Relaxed structures from a DFT study of Mn on Zn's site at the coherent twin boundary on (111) in ZnSe (F-43m)

They can include metastable forms and reference structures, such as a clean host or a free molecule. Learned potentials proposed many of the starting structures, and made any amorphous part.

A guest at one site (MnSe120Zn119, net moment 5 μB), relaxed in r2SCAN:
240
Lattice="12.0207 -6.9402 0 0 13.8803 0 0 0 32.7394" pbc="T T T"
Se 10.006 -3.465 2.438
Se 4.007 -0.058 2.419
Se 0.003 0.002 2.442
Se 8.011 0.002 2.442
Se 12.011 0.007 2.439
Se 1.954 3.499 2.419
Se 6.061 3.499 2.419
Se 10.029 3.475 2.439
Se 4.007 6.937 2.442
Se 8.024 6.948 2.439
Se 2.002 10.398 2.439
Se 6.012 10.398 2.439
Zn 8.014 -4.627 3.261
Zn 12.001 -4.624 3.259
Zn 6.018 -1.175 3.259
Zn 10.014 -1.154 3.26
Mn 4.007 2.313 3.259
Zn 8.034 2.316 3.259
Zn 1.992 5.799 3.259
Zn 6.023 5.799 3.259
Zn 10.021 5.786 3.26
Zn 4.007 9.249 3.261
Zn 0 9.254 3.261
Zn 1.996 12.705 3.259
Se 8.014 -4.627 5.715
Se 2.004 -1.156 5.714
Se 6.011 -1.156 5.714
Se 10.017 -1.156 5.714
Se 0 2.313 5.714
Se 8.014 2.313 5.714
Se 2.004 5.784 5.714
Se 6.01 5.783 5.714
Se 10.018 5.784 5.714
Se 0 9.254 5.715
Se 4.007 9.253 5.714
Se 4.007 2.313 5.775
Zn 10.018 -5.783 6.538
Zn 4.007 -2.313 6.538
Zn 8.014 -2.313 6.538
Zn 10.018 1.157 6.538
Zn 0 4.627 6.538
Zn 8.014 4.627 6.538
Zn 2.003 8.097 6.538
Zn 6.011 8.096 6.538
Zn 0.001 11.567 6.538
Zn 1.995 1.151 6.556
Zn 6.02 1.151 6.556
Zn 4.007 4.638 6.556
Se 10.017 -5.784 8.997
Se 4.007 -2.313 8.998
Se 8.015 -2.314 8.998
Se 1.999 1.154 9.012
Se 6.016 1.154 9.012
Se 10.018 1.157 8.998
Se 0.001 4.627 8.998
Se 4.007 4.632 9.012
Se 8.014 4.627 8.998
Se 2.004 8.098 8.997
Se 6.011 8.098 8.998
Se 0 11.566 8.998
Zn 8.014 -4.627 9.817
Zn 12.017 -4.625 9.822
Zn 6.012 -1.161 9.822
Zn 10.018 -1.157 9.817
Zn 4.007 2.313 9.817
Zn 8.018 2.315 9.822
Zn 2 5.786 9.822
Zn 6.014 5.787 9.822
Zn 10.017 5.783 9.817
Zn 0 9.254 9.817
Zn 4.007 9.254 9.817
Zn 2.003 12.719 9.822
Se 8.014 -4.627 12.27
Se 6.011 -1.158 12.274
Se 10.017 -1.156 12.27
Se -0.001 2.314 12.274
Se 4.007 2.313 12.272
Se 8.016 2.314 12.274
Se 2.002 5.784 12.274
Se 6.012 5.784 12.274
Se 10.018 5.784 12.27
Se 0 9.254 12.27
Se 4.007 9.253 12.27
Se 2.004 12.722 12.274
Zn 10.016 -3.469 13.089
Zn 0 0 13.088
Zn 4.007 0 13.089
Zn 8.014 0 13.088
Zn 12.019 0.001 13.089
Zn 2.004 3.47 13.089
Zn 6.01 3.47 13.089
Zn 10.019 3.471 13.089
Zn 4.007 6.94 13.088
Zn 8.016 6.941 13.089
Zn 2.004 10.408 13.089
Zn 6.01 10.408 13.089
Se 6.011 -3.471 15.542
Se 10.017 -3.47 15.542
Se 0 0 15.542
Se 4.007 0 15.542
Se 8.014 0 15.542
Se 2.004 3.47 15.542
Se 6.011 3.47 15.542
Se 10.018 3.47 15.542
Se 0 6.94 15.542
Se 4.007 6.94 15.542
Se 8.015 6.94 15.542
Se 2.004 10.41 15.542
Zn 10.018 -5.783 16.359
Zn 4.007 -2.314 16.358
Zn 8.013 -2.313 16.359
Zn 2.004 1.157 16.359
Zn 6.01 1.157 16.359
Zn 10.017 1.157 16.359
Zn 0 4.627 16.358
Zn 4.007 4.627 16.359
Zn 8.014 4.627 16.358
Zn 2.004 8.096 16.359
Zn 6.011 8.096 16.359
Zn 0.001 11.567 16.359
Se 10.017 -5.783 18.812
Se 4.007 -2.314 18.812
Se 8.014 -2.313 18.812
Se 2.004 1.157 18.812
Se 6.01 1.157 18.812
Se 10.017 1.157 18.812
Se 0 4.627 18.812
Se 4.007 4.627 18.812
Se 8.014 4.627 18.812
Se 2.004 8.097 18.812
Se 6.01 8.097 18.812
Se 0 11.567 18.812
Zn 8.014 -4.627 19.629
Zn 2.004 -1.157 19.629
Zn 6.01 -1.157 19.629
Zn 10.017 -1.157 19.629
Zn 0 2.314 19.629
Zn 4.007 2.313 19.629
Zn 8.014 2.314 19.629
Zn 2.003 5.783 19.629
Zn 6.011 5.783 19.629
Zn 10.017 5.783 19.629
Zn 0 9.253 19.629
Zn 4.007 9.254 19.629
Se 8.014 -4.627 22.082
Se 2.004 -1.157 22.082
Se 6.01 -1.157 22.082
Se 10.017 -1.157 22.082
Se 0 2.314 22.082
Se 4.007 2.313 22.082
Se 8.014 2.314 22.081
Se 2.003 5.783 22.081
Se 6.011 5.783 22.082
Se 10.017 5.783 22.082
Se 0 9.254 22.082
Se 4.007 9.254 22.082
Zn 6.01 -3.47 22.904
Zn 10.017 -3.47 22.904
Zn 0 0 22.903
Zn 4.007 0 22.904
Zn 8.013 0 22.903
Zn 2.004 3.47 22.904
Zn 6.01 3.47 22.904
Zn 10.017 3.47 22.904
Zn 0 6.94 22.904
Zn 4.007 6.94 22.903
Zn 8.014 6.94 22.904
Zn 2.003 10.41 22.904
Se 6.011 -3.47 25.363
Se 10.017 -3.47 25.363
Se 0.001 0.001 25.361
Se 4.007 0 25.363
Se 8.013 0.001 25.361
Se 2.004 3.47 25.363
Se 6.01 3.47 25.363
Se 10.018 3.47 25.363
Se 0 6.94 25.363
Se 4.007 6.939 25.361
Se 8.014 6.94 25.363
Se 2.003 10.41 25.363
Zn 8.014 -4.627 26.183
Zn 2.004 -1.157 26.181
Zn 6.011 -1.157 26.181
Zn 10.016 -1.156 26.18
Zn 0 2.313 26.181
Zn 4.007 2.313 26.183
Zn 8.014 2.313 26.181
Zn 2.004 5.783 26.181
Zn 6.01 5.783 26.181
Zn 10.019 5.784 26.18
Zn 0 9.254 26.183
Zn 4.007 9.252 26.18
Se 8.014 -4.627 28.636
Se 2.004 -1.157 28.634
Se 6.01 -1.157 28.634
Se 10.013 -1.154 28.632
Se 0.001 2.314 28.634
Se 4.007 2.313 28.635
Se 8.014 2.314 28.634
Se 2.003 5.783 28.634
Se 6.011 5.783 28.634
Se 10.022 5.786 28.632
Se 4.007 9.249 28.632
Se 0 9.254 28.636
Zn 12.017 -2.311 29.444
Zn 8.018 4.629 29.444
Zn 4.007 11.562 29.444
Zn 10.019 -5.782 29.453
Zn 8.012 -2.313 29.453
Zn 2.003 1.157 29.452
Zn 6.011 1.157 29.452
Zn 10.016 1.158 29.453
Zn 4.007 4.627 29.452
Zn 2.003 8.095 29.453
Zn 6.011 8.095 29.453
Zn 0.002 11.567 29.453
Se 10.02 -5.781 31.907
Se 8.011 -2.312 31.907
Se 12.011 -2.307 31.895
Se 2.005 1.157 31.906
Se 6.01 1.157 31.906
Se 10.015 1.159 31.907
Se 4.007 4.626 31.906
Se 8.024 4.633 31.895
Se 2.003 8.094 31.907
Se 6.011 8.094 31.907
Se 0.003 11.568 31.907
Se 4.007 11.555 31.895
Zn 10.015 -3.468 32.724
Zn 0.002 0.001 32.726
Zn 4.007 -0.014 32.708
Zn 8.012 0.001 32.726
Zn 12.018 0.002 32.724
Zn 1.991 3.477 32.708
Zn 6.023 3.477 32.708
Zn 10.02 3.472 32.724
Zn 4.007 6.938 32.726
Zn 8.017 6.942 32.724
Zn 2.004 10.407 32.724
Zn 6.011 10.407 32.724

A guest at one site (MnSe120Zn119, net moment 5 μB), relaxed in r2SCAN:
240
Lattice="12.0207 -6.9402 0 0 13.8803 0 0 0 32.7394" pbc="T T T"
Se 6.011 -3.47 2.443
Se 10.018 -3.47 2.442
Se 4.007 -0.001 2.443
Se 8.014 0 2.444
Se 2.003 3.471 2.443
Se 6.011 3.47 2.443
Se 10.017 3.47 2.443
Se 0 6.94 2.443
Se 4.007 6.94 2.444
Se 8.014 6.94 2.443
Se 2.004 10.41 2.443
Se 0 0 2.506
Zn 8.014 -4.627 3.26
Zn 2.013 -1.162 3.28
Zn 6.011 -1.157 3.262
Zn 10.018 -1.157 3.262
Zn 0 2.325 3.28
Zn 4.007 2.313 3.26
Zn 8.014 2.313 3.262
Zn 2.004 5.784 3.262
Zn 6.011 5.783 3.262
Zn 10.008 5.778 3.28
Zn 0 9.254 3.26
Zn 4.007 9.254 3.262
Se 8.014 -4.627 5.714
Se 2.009 -1.16 5.729
Se 6.012 -1.158 5.715
Se 10.018 -1.155 5.715
Se 0 2.32 5.729
Se 4.007 2.313 5.714
Se 8.013 2.313 5.715
Se 2.003 5.785 5.715
Se 6.01 5.783 5.715
Se 10.012 5.78 5.729
Se 0 9.254 5.714
Se 4.008 9.253 5.715
Zn 10.016 -5.783 6.542
Zn 4.013 -2.316 6.546
Zn 8.015 -2.313 6.538
Zn 2.005 1.157 6.542
Zn 6.01 1.156 6.538
Zn 10.017 1.158 6.538
Zn 0 4.633 6.546
Zn 4.006 4.627 6.538
Zn 8.009 4.624 6.546
Zn 2.004 8.098 6.538
Zn 6.011 8.096 6.538
Zn 0 11.566 6.542
Se 10.017 -5.783 9.001
Se 4.009 -2.314 9.003
Se 8.015 -2.313 8.998
Se 2.004 1.157 9.001
Se 6.01 1.156 8.998
Se 10.017 1.157 8.998
Se 0 4.629 9.003
Se 4.006 4.627 8.998
Se 8.012 4.626 9.003
Se 2.004 8.098 8.998
Se 6.011 8.096 8.998
Se 0 11.567 9.001
Zn 8.014 -4.626 9.818
Zn 2.004 -1.157 9.818
Zn 6.012 -1.156 9.819
Zn 10.016 -1.155 9.819
Zn 0 2.314 9.818
Zn 4.008 2.314 9.818
Zn 8.013 2.312 9.819
Zn 2.005 5.785 9.819
Zn 6.009 5.784 9.819
Zn 10.017 5.783 9.818
Zn 0 9.253 9.818
Zn 4.008 9.252 9.819
Se 8.014 -4.627 12.27
Se 2.004 -1.157 12.271
Se 6.011 -1.156 12.271
Se 10.017 -1.156 12.271
Se 0 2.314 12.271
Se 4.007 2.314 12.27
Se 8.014 2.313 12.271
Se 2.004 5.784 12.271
Se 6.01 5.784 12.271
Se 10.017 5.783 12.271
Se 0 9.253 12.27
Se 4.007 9.253 12.271
Zn 6.01 -3.47 13.087
Zn 10.017 -3.47 13.087
Zn 0 0 13.087
Zn 4.007 0 13.087
Zn 8.014 0 13.089
Zn 2.004 3.47 13.087
Zn 6.011 3.47 13.087
Zn 10.017 3.47 13.087
Zn 0 6.94 13.087
Zn 4.007 6.94 13.089
Zn 8.014 6.94 13.087
Zn 2.004 10.41 13.087
Se 6.01 -3.47 15.54
Se 10.017 -3.47 15.54
Se 0 0 15.541
Se 4.007 0 15.54
Se 8.014 0 15.541
Se 2.004 3.47 15.54
Se 6.011 3.47 15.54
Se 10.017 3.47 15.54
Se 0 6.94 15.54
Se 4.007 6.94 15.541
Se 8.014 6.94 15.54
Se 2.004 10.41 15.54
Zn 10.017 -5.783 16.357
Zn 4.007 -2.313 16.357
Zn 8.014 -2.314 16.357
Zn 2.004 1.157 16.357
Zn 6.01 1.157 16.357
Zn 10.018 1.157 16.357
Zn 0 4.627 16.358
Zn 4.007 4.627 16.357
Zn 8.014 4.627 16.358
Zn 2.003 8.097 16.357
Zn 6.011 8.097 16.357
Zn 0 11.567 16.357
Se 10.017 -5.783 18.811
Se 4.007 -2.313 18.811
Se 8.014 -2.314 18.811
Se 2.004 1.157 18.811
Se 6.01 1.157 18.811
Se 10.018 1.157 18.811
Se 0 4.627 18.811
Se 4.007 4.627 18.811
Se 8.014 4.627 18.811
Se 2.003 8.097 18.811
Se 6.011 8.097 18.811
Se 0 11.567 18.811
Zn 8.014 -4.627 19.628
Zn 2.003 -1.157 19.627
Zn 6.01 -1.156 19.627
Zn 10.017 -1.157 19.627
Zn 0 2.313 19.627
Zn 4.007 2.313 19.628
Zn 8.014 2.313 19.627
Zn 2.004 5.783 19.627
Zn 6.01 5.784 19.627
Zn 10.018 5.784 19.627
Zn 0 9.254 19.628
Zn 4.007 9.253 19.627
Se 8.013 -4.626 22.081
Se 2.003 -1.157 22.08
Se 6.011 -1.156 22.08
Se 10.017 -1.157 22.08
Se 0 2.313 22.08
Se 4.008 2.314 22.081
Se 8.015 2.313 22.08
Se 2.004 5.783 22.08
Se 6.01 5.784 22.08
Se 10.018 5.784 22.08
Se 0 9.253 22.081
Se 4.006 9.253 22.08
Zn 6.009 -3.469 22.901
Zn 10.017 -3.47 22.903
Zn 0 0 22.904
Zn 4.007 0 22.903
Zn 8.014 0 22.904
Zn 2.003 3.47 22.902
Zn 6.012 3.471 22.901
Zn 10.017 3.47 22.903
Zn 0 6.938 22.901
Zn 4.007 6.94 22.904
Zn 8.014 6.94 22.903
Zn 2.004 10.41 22.903
Se 6.006 -3.468 25.359
Se 10.017 -3.471 25.361
Se 0 0 25.363
Se 4.007 0.001 25.361
Se 8.014 0 25.363
Se 2.004 3.469 25.361
Se 6.015 3.472 25.359
Se 10.018 3.47 25.361
Se 0 6.935 25.359
Se 4.007 6.94 25.363
Se 8.014 6.941 25.361
Se 2.003 10.41 25.361
Zn 8.01 -4.624 26.174
Zn 2.004 -1.157 26.182
Zn 6.009 -1.155 26.182
Zn 10.017 -1.158 26.182
Zn 0 2.314 26.182
Zn 4.011 2.316 26.174
Zn 8.016 2.314 26.182
Zn 2.004 5.782 26.182
Zn 6.012 5.785 26.182
Zn 10.017 5.783 26.182
Zn 0 9.249 26.174
Zn 4.005 9.254 26.182
Se 8.004 -4.621 28.624
Se 2.003 -1.156 28.635
Se 6.008 -1.155 28.635
Se 10.017 -1.16 28.635
Se 0 2.312 28.635
Se 4.017 2.319 28.624
Se 8.017 2.315 28.635
Se 2.004 5.78 28.635
Se 6.013 5.785 28.635
Se 10.018 5.784 28.635
Se 0 9.242 28.624
Se 4.004 9.255 28.635
Zn 10.005 -5.776 29.437
Zn 2.016 1.164 29.437
Zn 0 11.553 29.437
Zn 4.006 -2.313 29.455
Zn 8.011 -2.312 29.452
Zn 6.014 1.158 29.452
Zn 10.017 1.153 29.452
Zn 0 4.625 29.455
Zn 4.01 4.629 29.452
Zn 8.016 4.628 29.455
Zn 2.004 8.093 29.452
Zn 6.008 8.098 29.452
Se 9.968 -5.755 31.887
Se 4.004 -2.312 31.909
Se 8.004 -2.306 31.906
Se 10.016 1.144 31.906
Se 2.053 1.185 31.887
Se 6.022 1.162 31.906
Se 0 4.624 31.909
Se 4.017 4.634 31.906
Se 8.017 4.628 31.909
Se 2.005 8.084 31.906
Se 5.999 8.102 31.906
Se 0 11.509 31.887
Zn 6.007 -3.468 32.728
Zn 10.006 -3.454 32.727
Mn 0 0 32.728
Zn 4.027 0.002 32.727
Zn 8.014 0 32.73
Zn 2.016 3.486 32.727
Zn 6.014 3.472 32.728
Zn 10.01 3.452 32.727
Zn 0 6.936 32.728
Zn 4.007 6.94 32.73
Zn 7.994 6.943 32.727
Zn 2.012 10.392 32.727
